Relaxed structures from a DFT study of interstitial H in amorphous InGaZnO4

They can include metastable forms and reference structures, such as a clean host or a free molecule. Learned potentials proposed many of the starting structures, and made any amorphous part.

A periodic cell (24 Ga, 1 H, 24 In, 96 O and 24 Zn atoms, charge -1), relaxed in r2SCAN:
169
Lattice="12.9342 0 0 0 12.9342 0 0 0 12.9342" pbc="T T T"
O 1.097 1.337 0.051
O 0.458 11.235 0.088
O 12.024 3.179 0.18
O 1.94 4.38 0.199
O 11.559 8.567 0.188
In 7.745 8.727 0.276
In 10.188 11.784 0.292
O 5.327 11.199 0.497
In 10.207 4.063 0.633
O 8.242 5.218 0.783
O 8.808 2.505 0.946
Zn 3.773 3.808 0.913
O 10.875 6.059 0.945
O 0.93 6.959 0.937
Zn 7.11 3.575 1.06
O 2.672 9.482 1.243
Zn 7.075 11.417 1.347
O 10.945 0.326 1.487
Ga 1.579 10.933 1.537
Zn 12.108 1.893 1.623
O 4.653 7.533 1.602
Zn 2.136 1.269 1.658
O 9.101 8.097 1.821
In 4.678 9.732 1.839
O 2.741 12.362 1.778
Ga 10.796 8.862 1.858
O 6.75 9.513 2.048
Ga 8.884 6.293 2.148
Zn 12.443 6.322 2.058
In 2.526 7.524 2.053
O 10.456 10.63 2.235
O 5.673 3.841 2.292
O 7.857 12.77 2.302
O 3.033 2.741 2.535
In 9.344 1.32 2.71
O 10.739 3.016 2.692
O 0.404 0.968 2.811
O 3.167 5.636 2.779
In 5.297 5.839 2.846
Zn 11.932 12.222 2.926
O 0.452 10.878 2.988
O 11.846 7.991 3.137
O 5.153 0.45 3.194
O 7.269 6.515 3.196
Zn 4.897 2.39 3.287
O 0.03 5.045 3.394
Ga 3.641 12.35 3.373
In 1.906 4.179 3.582
Zn 7.407 8.526 3.614
O 9.781 5.791 3.687
O 3.983 10.562 3.688
Ga 6.854 0.034 3.944
O 2.235 8.326 3.968
O 10.388 12.887 4.136
O 7.804 1.618 4.207
In 11.262 4.243 4.308
In 0.343 9.277 4.324
In 9.609 10.88 4.38
Ga 0.918 1.087 4.544
O 7.429 11.266 4.554
O 2.679 0.344 4.685
O 9.006 8.796 4.73
Zn 7.889 5.605 4.89
In 10.76 7.416 4.947
O 5.907 8.815 4.941
O 1.061 2.841 5.001
O 5.286 5.914 4.967
Ga 3.407 9.465 5.184
O 11.532 9.977 5.164
O 5.004 2.831 5.251
Zn 2.16 6.794 5.338
O 0.201 7.335 5.538
O 2.692 4.893 5.585
O 12.787 0.123 5.67
O 6.011 0.196 5.839
O 11.056 2.831 5.846
Ga 6.28 10.482 5.768
Ga 4.528 4.526 5.852
O 8.024 4.046 5.99
O 1.689 10.076 6.006
In 4.117 0.974 6.127
In 7.13 2.114 6.137
O 10.668 5.533 6.082
In 10.736 0.688 6.157
Ga 5.492 7.447 6.151
O 3.584 7.846 6.203
O 4.485 10.59 6.309
O 7.353 6.784 6.371
H 0.146 7.395 6.521
O 9.916 11.552 6.492
Zn 1.05 11.927 6.547
Zn 8.45 8.388 6.743
Ga 9.689 3.719 6.778
In 1.495 3.507 6.907
O 10.562 8.229 6.955
Ga 11.094 10.07 6.994
O 9.025 1.806 7.101
O 7.308 9.966 7.263
O 2.765 12.593 7.387
O 3.326 2.434 7.504
O 5.221 4.729 7.583
Zn 10.218 6.451 7.836
Ga 1.207 9.486 7.78
O 12.725 10.75 7.858
Ga 3.762 11.137 7.926
Zn 8.607 11.285 7.898
O 0.684 1.885 7.979
O 6.024 1.852 8.076
O 5.574 7.656 8.11
O 0.762 7.79 8.139
O 1.419 5.026 8.226
Ga 4.798 3.158 8.444
O 9.679 4.653 8.413
In 6.985 6.032 8.387
O 11.005 0.529 8.504
In 2.782 6.684 8.641
O 8.619 7.41 8.64
Zn 2.236 1.039 8.69
O 2.656 9.963 8.798
O 10.212 10.287 8.782
O 5.27 11.394 8.872
Zn 6.095 0.175 8.975
Zn 9.139 1.261 8.962
In 6.076 9.394 9.118
O 7.995 12.621 9.114
Ga 12.34 1.637 9.25
In 11.58 11.669 9.588
O 11.844 3.311 9.801
Zn 0.51 4.467 9.802
Zn 0.064 7.542 9.928
In 9.494 8.691 10.038
Ga 10.12 3.984 10.082
O 0.055 0.136 10.237
O 4.414 3.396 10.189
O 9.085 2.528 10.347
O 7.032 5.221 10.267
O 7.745 9.839 10.252
O 3 0.713 10.377
O 11.168 7.477 10.393
O 1.451 3.024 10.762
O 0.718 9.153 10.895
In 2.803 9.161 10.905
O 4.886 9.524 10.903
O 0.526 5.98 11.018
Ga 3.156 2.407 11.086
In 7.885 11.731 11.059
O 5.92 12.657 11.189
Zn 5.83 4.162 11.312
O 11.106 10.815 11.477
O 10.021 5.071 11.562
O 2.927 11.168 11.662
Ga 4.755 11.24 11.675
In 1.519 12.687 11.691
O 9.246 0.103 11.827
Zn 7.96 6.02 11.767
O 9.077 7.691 11.912
Zn 8.52 1.863 12.049
O 3.117 7.266 12.044
Ga 10.773 6.878 12.15
Ga 12.528 9.812 12.174
Zn 5.459 1.224 12.289
O 6.694 2.655 12.266
O 6.479 7.398 12.294
Ga 1.665 6.081 12.424
Ga 0.76 3.098 12.467
Ga 4.816 6.865 12.716
O 3.846 2.086 12.769
O 4.899 5.047 12.815
O 8.341 10.704 12.908

A periodic cell (24 Ga, 1 H, 24 In, 96 O and 24 Zn atoms, charge -1), relaxed in HSE06:
169
Lattice="12.9342 0 0 0 12.9342 0 0 0 12.9342" pbc="T T T"
O 1.111 1.336 0.05
O 0.482 11.231 0.095
O 12.037 3.191 0.213
O 1.938 4.396 0.195
O 11.553 8.585 0.199
In 7.747 8.723 0.283
In 10.168 11.785 0.287
O 5.317 11.179 0.517
In 10.21 4.07 0.619
O 8.246 5.222 0.774
O 8.816 2.521 0.937
Zn 3.767 3.803 0.892
O 10.886 6.053 0.928
O 0.944 6.951 0.943
Zn 7.107 3.588 1.048
O 2.682 9.482 1.268
Zn 7.078 11.404 1.352
O 10.919 0.317 1.488
Ga 1.586 10.928 1.547
Zn 12.072 1.895 1.646
O 4.641 7.519 1.615
Zn 2.107 1.266 1.681
O 9.101 8.078 1.806
In 4.684 9.715 1.848
O 2.73 12.365 1.798
Ga 10.785 8.863 1.866
O 6.75 9.501 2.045
Zn 12.446 6.314 2.056
In 2.521 7.529 2.064
Ga 8.856 6.285 2.151
O 10.432 10.626 2.235
O 5.656 3.857 2.278
O 7.824 12.791 2.296
O 3.007 2.76 2.533
In 9.325 1.318 2.702
O 10.707 3.008 2.704
O 0.383 0.975 2.826
O 3.148 5.664 2.836
In 5.277 5.837 2.865
Zn 11.917 12.214 2.916
O 0.438 10.867 2.979
O 11.834 7.987 3.141
O 5.144 0.464 3.219
O 7.253 6.501 3.197
Zn 4.872 2.411 3.284
O 0.012 5.016 3.391
Ga 3.648 12.348 3.373
In 1.897 4.189 3.6
Zn 7.418 8.509 3.604
O 9.761 5.786 3.675
O 3.993 10.562 3.679
Ga 6.85 0.05 3.949
O 2.213 8.349 3.955
O 10.373 12.875 4.139
O 7.81 1.62 4.21
In 11.233 4.248 4.299
In 0.337 9.278 4.321
In 9.611 10.879 4.398
Ga 0.917 1.09 4.549
O 7.436 11.295 4.574
O 2.677 0.344 4.675
O 9.021 8.802 4.71
Zn 7.911 5.598 4.902
In 10.761 7.425 4.939
O 5.952 8.815 4.939
O 1.101 2.832 5.018
O 5.282 5.918 4.973
O 4.987 2.852 5.245
Ga 3.397 9.485 5.17
O 11.539 9.977 5.166
Zn 2.175 6.812 5.34
O 0.215 7.355 5.544
O 2.687 4.901 5.604
O 12.788 0.137 5.681
O 6.002 0.242 5.85
O 11.053 2.825 5.825
Ga 6.296 10.469 5.763
Ga 4.518 4.54 5.861
O 8.046 4.024 5.992
O 10.674 5.556 6.036
O 1.692 10.08 6.006
In 10.74 0.678 6.143
In 4.106 0.995 6.094
In 7.139 2.115 6.135
Ga 5.493 7.46 6.138
O 3.61 7.878 6.149
O 4.5 10.6 6.284
O 7.348 6.771 6.379
H 0.156 7.409 6.523
O 9.936 11.542 6.502
Zn 1.038 11.921 6.554
Zn 8.444 8.378 6.732
Ga 9.694 3.667 6.786
In 1.513 3.493 6.917
O 10.54 8.233 6.94
Ga 11.105 10.059 6.995
O 9.041 1.776 7.09
O 7.324 9.965 7.256
O 2.77 12.593 7.366
O 3.347 2.423 7.5
O 5.22 4.732 7.586
Zn 10.209 6.421 7.792
Ga 1.224 9.473 7.773
O 12.734 10.732 7.858
Ga 3.765 11.138 7.894
Zn 8.633 11.259 7.917
O 0.7 1.89 8.003
O 6.072 1.881 8.082
O 5.588 7.697 8.096
O 0.746 7.794 8.146
O 1.379 4.999 8.224
Ga 4.818 3.154 8.434
O 9.771 4.61 8.396
In 6.941 6.07 8.399
O 11.023 0.512 8.518
O 8.634 7.367 8.637
Zn 2.255 1.021 8.684
In 2.718 6.621 8.731
O 2.667 9.969 8.783
O 10.239 10.266 8.798
O 5.276 11.404 8.829
Zn 6.128 0.167 8.906
Zn 9.159 1.242 8.962
In 6.069 9.423 9.11
O 8.009 12.607 9.117
Ga 12.357 1.613 9.264
In 11.598 11.653 9.589
Zn 0.496 4.44 9.815
O 11.851 3.266 9.855
Zn 0.054 7.574 9.946
In 9.482 8.664 10.016
Ga 10.136 3.965 10.087
O 0.072 0.107 10.234
O 4.409 3.38 10.17
O 7.759 9.847 10.211
O 9.087 2.521 10.337
O 7.009 5.245 10.258
O 2.988 0.712 10.385
O 11.168 7.503 10.433
O 1.455 3.025 10.787
O 0.727 9.171 10.912
In 2.806 9.179 10.892
O 4.881 9.547 10.882
O 0.595 5.997 10.974
Ga 3.152 2.404 11.081
In 7.868 11.72 11.056
O 5.918 12.632 11.208
Zn 5.809 4.164 11.295
O 11.13 10.856 11.497
O 10.021 5.066 11.554
O 2.926 11.17 11.664
Ga 4.75 11.236 11.701
In 1.522 12.686 11.698
O 9.199 0.09 11.848
Zn 7.946 6.029 11.761
O 9.059 7.698 11.901
Zn 8.515 1.87 12.043
O 3.123 7.291 12.045
Ga 10.748 6.896 12.165
Ga 12.53 9.825 12.187
Zn 5.47 1.23 12.271
O 6.691 2.667 12.258
O 6.469 7.415 12.315
Ga 1.677 6.095 12.418
Ga 0.767 3.097 12.487
Ga 4.811 6.871 12.724
O 3.858 2.094 12.751
O 4.884 5.058 12.796
O 8.33 10.691 12.898

A periodic cell (24 Ga, 24 In, 96 O and 24 Zn atoms), relaxed in r2SCAN:
168
Lattice="12.9342 0 0 0 12.9342 0 0 0 12.9342" pbc="T T T"
O 1.022 1.376 0.088
O 11.953 3.16 0.11
O 11.496 8.55 0.119
O 0.371 11.241 0.098
O 1.873 4.411 0.162
In 7.704 8.737 0.184
In 10.081 11.794 0.209
In 10.164 4.058 0.573
O 8.207 5.202 0.738
O 5.145 11.301 0.751
O 8.798 2.456 0.879
Zn 3.661 3.829 0.89
O 10.816 6.065 0.907
O 0.924 6.997 0.915
Zn 7.126 3.507 1.001
O 2.625 9.445 1.275
Zn 7.002 11.417 1.286
O 10.866 0.301 1.438
Zn 12.032 1.863 1.55
O 4.603 7.536 1.51
Ga 1.528 10.904 1.511
Zn 1.992 1.255 1.73
O 9.037 8.101 1.759
Ga 10.736 8.871 1.798
O 2.642 12.372 1.791
In 4.638 9.685 1.941
Zn 12.397 6.359 2.011
O 6.722 9.499 1.973
Ga 8.911 6.284 2.085
In 2.508 7.473 2.096
O 5.697 3.716 2.225
O 10.374 10.632 2.185
O 7.767 12.792 2.257
O 2.98 2.705 2.526
In 5.325 5.744 2.541
O 10.674 3.016 2.639
O 3.163 5.524 2.607
In 9.301 1.311 2.683
O 0.269 0.977 2.846
Zn 11.85 12.177 2.864
O 0.409 10.858 2.985
O 7.246 6.493 3.125
O 11.783 8.007 3.054
Zn 4.841 2.375 3.256
O 12.924 5.065 3.355
Ga 3.522 12.323 3.38
O 5.05 0.434 3.506
In 1.845 4.169 3.531
Zn 7.464 8.508 3.464
O 9.752 5.815 3.669
O 3.887 10.564 3.729
Ga 6.843 0.001 3.888
O 2.302 8.268 4.029
O 10.305 12.864 4.109
O 7.723 1.58 4.235
In 11.206 4.247 4.25
In 0.29 9.257 4.302
In 9.562 10.847 4.393
Ga 0.784 1.09 4.586
O 7.322 11.287 4.609
O 2.532 0.302 4.678
O 5.225 5.757 4.686
O 5.778 8.804 4.71
O 8.916 8.765 4.738
Zn 7.871 5.62 4.804
O 1.074 2.836 5.021
In 10.87 7.411 4.991
O 11.449 9.97 5.146
O 4.914 2.845 5.224
Ga 3.334 9.442 5.191
Zn 1.795 6.796 5.382
O 2.56 4.967 5.524
O 0.066 7.533 5.512
O 12.707 0.089 5.727
Ga 4.385 4.535 5.725
Ga 5.396 7.305 5.683
Ga 6.2 10.363 5.74
O 11.011 2.819 5.768
O 8.015 4.128 5.94
In 4.001 0.979 6.021
In 10.647 0.679 6.138
In 7.085 2.227 6.123
O 10.646 5.513 6.065
O 1.689 10.012 6.052
O 5.92 0.242 6.237
O 3.621 7.637 6.272
O 7.02 6.82 6.432
O 4.441 10.448 6.357
O 9.833 11.518 6.488
Zn 0.984 11.854 6.544
Ga 9.689 3.757 6.736
Zn 8.359 8.34 6.703
In 1.547 3.53 6.922
O 10.441 8.218 6.977
Ga 11.048 10.034 6.984
O 8.991 1.854 7.058
O 7.156 9.849 7.268
O 2.695 12.565 7.353
O 3.335 2.395 7.486
O 4.83 4.943 7.534
Zn 10.158 6.453 7.842
Ga 1.262 9.391 7.818
O 12.715 10.584 7.878
Ga 3.75 11.179 7.941
Zn 8.512 11.175 7.883
O 0.694 1.94 7.958
O 6.174 2.186 8.104
Zn 6.177 0.184 8.246
In 3.232 6.628 8.182
O 10.988 0.554 8.446
Ga 4.74 3.248 8.408
O 9.668 4.667 8.384
O 1.897 4.985 8.351
O 1.355 7.684 8.427
In 6.764 6.165 8.48
O 8.474 7.409 8.596
Zn 2.213 1.012 8.668
O 5.095 7.526 8.775
O 10.163 10.297 8.764
Zn 9.088 1.282 8.912
O 2.689 9.996 8.858
O 5.272 11.476 8.857
O 7.927 12.643 8.98
Ga 12.311 1.686 9.194
In 5.889 9.434 9.252
In 11.513 11.699 9.559
O 11.916 3.421 9.654
Zn 0.649 4.513 9.764
Zn 0.098 7.517 9.926
Ga 10.183 4.016 10.027
In 9.434 8.688 9.968
O 4.317 3.521 10.147
O 12.929 0.171 10.197
O 7.684 9.864 10.164
O 9.243 2.508 10.323
O 6.957 5.195 10.254
O 11.152 7.476 10.27
O 2.934 0.72 10.375
O 1.403 3.003 10.75
O 0.667 9.16 10.896
In 7.73 11.788 10.941
Ga 3.127 2.429 11.03
O 0.44 5.955 11.034
In 2.723 9.3 10.986
O 4.805 9.635 11.093
Zn 5.738 4.187 11.338
O 11.054 10.831 11.438
O 5.862 12.617 11.415
O 10.006 5.097 11.508
O 9.176 0.082 11.7
Zn 7.933 6 11.725
In 1.418 12.758 11.697
O 3.078 7.25 11.818
O 9.048 7.69 11.83
O 2.821 11.253 11.805
Ga 4.647 11.326 11.917
Zn 8.512 1.862 11.958
Ga 10.751 6.881 12.068
O 6.702 2.693 12.172
O 6.443 7.41 12.191
Ga 12.458 9.833 12.151
Zn 5.441 1.291 12.264
Ga 0.706 3.126 12.441
Ga 1.626 6.117 12.393
Ga 4.757 6.935 12.598
O 3.831 2.17 12.709
O 8.225 10.732 12.82
O 4.88 5.122 12.896
